Relaxed structures: Sr3Zn2P4

In Sr3Zn2P4, every Zn atom was replaced by Cd or Hg. Each began in the structure of Sr3Zn2P4, and the atoms and the lattice relaxed within its symmetry.

Sr3Zn2P4 (C2/m), relaxed in SOGGA (VASP):
{"group": "C2/m", "cell": {"a": 15.547, "b": 4.135, "c": 6.645, "beta": 112.67}, "sites": [["P", "4i", 0.0093, 0.5, 0.6755], ["P", "4i", 0.206, 0, 0.1798], ["Sr", "2a", 0, 0, 0], ["Sr", "4i", 0.1435, 0, 0.5789], ["Zn", "4i", 0.17, 0.5, 0.9667]]}

Sr3Zn2P4 (C2/m), relaxed in LDA (SIESTA):
{"group": "C2/m", "cell": {"a": 15.445, "b": 4.111, "c": 6.601, "beta": 112.58}, "sites": [["P", "4i", 0.0089, 0.5, 0.6776], ["P", "4i", 0.2058, 0, 0.1807], ["Sr", "2a", 0, 0, 0], ["Sr", "4i", 0.144, 0, 0.5791], ["Zn", "4i", 0.1699, 0.5, 0.9656]]}

Sr3Cd2P4 (C2/m), relaxed in SOGGA (VASP):
{"group": "C2/m", "cell": {"a": 15.786, "b": 4.288, "c": 6.795, "beta": 112.06}, "sites": [["Cd", "4i", 0.1676, 0.5, 0.9736], ["P", "4i", 0.0025, 0.5, 0.6675], ["P", "4i", 0.2075, 0, 0.2068], ["Sr", "2a", 0, 0, 0], ["Sr", "4i", 0.1416, 0, 0.5737]]}

Sr3Cd2P4 (C2/m), relaxed in LDA (SIESTA):
{"group": "C2/m", "cell": {"a": 15.668, "b": 4.259, "c": 6.738, "beta": 111.99}, "sites": [["Cd", "4i", 0.1672, 0.5, 0.9724], ["P", "4i", 0.0013, 0.5, 0.6691], ["P", "4i", 0.2074, 0, 0.2069], ["Sr", "2a", 0, 0, 0], ["Sr", "4i", 0.1423, 0, 0.5769]]}

Sr3Hg2P4 (C2/m), relaxed in SOGGA (VASP):
{"group": "C2/m", "cell": {"a": 15.821, "b": 4.324, "c": 6.71, "beta": 112.04}, "sites": [["Hg", "4i", 0.161, 0.5, 0.9781], ["P", "4i", 0.0019, 0.5, 0.3357], ["P", "4i", 0.2077, 0, 0.2072], ["Sr", "2a", 0, 0, 0], ["Sr", "4i", 0.1425, 0, 0.5861]]}

Sr3Hg2P4 (C2/m), relaxed in LDA (SIESTA):
{"group": "C2/m", "cell": {"a": 15.673, "b": 4.299, "c": 6.639, "beta": 112.05}, "sites": [["Hg", "4i", 0.1599, 0.5, 0.975], ["P", "4i", 0.0036, 0.5, 0.3341], ["P", "4i", 0.2078, 0, 0.2075], ["Sr", "2a", 0, 0, 0], ["Sr", "4i", 0.1436, 0, 0.588]]}

Sr3Hg2P4 (C2/m), held on the lattice of Sr3Zn2P4, relaxed in PBEsol (VASP):
{"group": "C2/m", "cell": {"a": 15.611, "b": 4.15, "c": 6.675, "beta": 112.7}, "sites": [["Hg", "4i", 0.1618, 0.5, 0.9782], ["P", "4i", 0.0012, 0.5, 0.335], ["P", "4i", 0.2091, 0, 0.2175], ["Sr", "2a", 0, 0, 0], ["Sr", "4i", 0.1417, 0, 0.5826]]}

Sr3Hg2P4 (C2/m), held on the lattice of Sr3Zn2P4, relaxed in SOGGA (VASP):
{"group": "C2/m", "cell": {"a": 15.547, "b": 4.135, "c": 6.645, "beta": 112.67}, "sites": [["Hg", "4i", 0.1621, 0.5, 0.9782], ["P", "4i", 0.0009, 0.5, 0.3344], ["P", "4i", 0.2091, 0, 0.2176], ["Sr", "2a", 0, 0, 0], ["Sr", "4i", 0.1415, 0, 0.583]]}

Sr3Hg2P4 (C2/m), held on the lattice of Sr3Zn2P4, relaxed in r2SCAN (VASP):
{"group": "C2/m", "cell": {"a": 15.804, "b": 4.197, "c": 6.75, "beta": 112.88}, "sites": [["Hg", "4i", 0.1611, 0.5, 0.9794], ["P", "4i", 0.0007, 0.5, 0.3369], ["P", "4i", 0.2084, 0, 0.2144], ["Sr", "2a", 0, 0, 0], ["Sr", "4i", 0.1423, 0, 0.5819]]}

Sr3Hg2P4 (C2/m), held on the lattice of Sr3Zn2P4, relaxed in LDA (SIESTA):
{"group": "C2/m", "cell": {"a": 15.446, "b": 4.112, "c": 6.6, "beta": 112.58}, "sites": [["Hg", "4i", 0.1612, 0.5, 0.9758], ["P", "4i", 0.0022, 0.5, 0.3329], ["P", "4i", 0.2089, 0, 0.2173], ["Sr", "2a", 0, 0, 0], ["Sr", "4i", 0.1421, 0, 0.5847]]}
